Relaxed structures from a DFT study of the 180° domain wall on (010) in polar orthorhombic (Pca21) Hf0.5Zr0.5O2

They can include metastable forms and reference structures, such as a clean host or a free molecule. Learned potentials proposed many of the starting structures, and made any amorphous part.

The unit cell (Hf0.5Zr0.5O2), relaxed in r2SCAN+rVV10:
{"group": "Pc", "cell": {"a": 5.096, "b": 4.989, "c": 5.198, "beta": 90.0}, "sites": [["Hf", "2a", 0.9987, 0.269, 0.5337], ["O", "2a", 0.1322, 0.071, 0.8669], ["O", "2a", 0.2464, 0.4583, 0.2374], ["O", "2a", 0.6345, 0.0762, 0.6274], ["O", "2a", 0.7495, 0.4578, 0.265], ["Zr", "2a", 0.4986, 0.2675, 0.9696]]}

The unit cell (Hf0.5Zr0.5O2), relaxed in LDA:
{"group": "Pc", "cell": {"a": 5.049, "b": 4.947, "c": 5.146, "beta": 90.0}, "sites": [["Hf", "2a", 0.9992, 0.2695, 0.534], ["O", "2a", 0.1332, 0.0716, 0.8672], ["O", "2a", 0.2453, 0.4576, 0.2383], ["O", "2a", 0.6352, 0.0767, 0.6275], ["O", "2a", 0.748, 0.4569, 0.264], ["Zr", "2a", 0.4991, 0.268, 0.9689]]}

The unit cell (Hf0.5Zr0.5O2), relaxed in HSE06:
{"group": "Pc", "cell": {"a": 5.103, "b": 4.995, "c": 5.204, "beta": 90.0}, "sites": [["Hf", "2a", 0.9965, 0.268, 0.5332], ["O", "2a", 0.1368, 0.0686, 0.8644], ["O", "2a", 0.2453, 0.4606, 0.2345], ["O", "2a", 0.638, 0.0712, 0.6313], ["O", "2a", 0.7471, 0.4612, 0.2673], ["Zr", "2a", 0.4963, 0.2667, 0.9693]]}

The unit cell (Hf0.5Zr0.5O2), relaxed in r2SCAN:
{"group": "Pc", "cell": {"a": 5.11, "b": 5.0, "c": 5.213, "beta": 90.0}, "sites": [["Hf", "2a", 0.9977, 0.2685, 0.5336], ["O", "2a", 0.1343, 0.0689, 0.8652], ["O", "2a", 0.2454, 0.4597, 0.2356], ["O", "2a", 0.6365, 0.074, 0.629], ["O", "2a", 0.7485, 0.4593, 0.2669], ["Zr", "2a", 0.4976, 0.2671, 0.9697]]}

The unit cell (Hf0.5Zr0.5O2), relaxed in PBEsol:
{"group": "Pc", "cell": {"a": 5.09, "b": 4.983, "c": 5.19, "beta": 90.0}, "sites": [["Hf", "2a", 0.9987, 0.2689, 0.5339], ["O", "2a", 0.134, 0.0708, 0.8665], ["O", "2a", 0.2453, 0.4584, 0.2368], ["O", "2a", 0.6357, 0.075, 0.6285], ["O", "2a", 0.7477, 0.4581, 0.2653], ["Zr", "2a", 0.4986, 0.2676, 0.969]]}
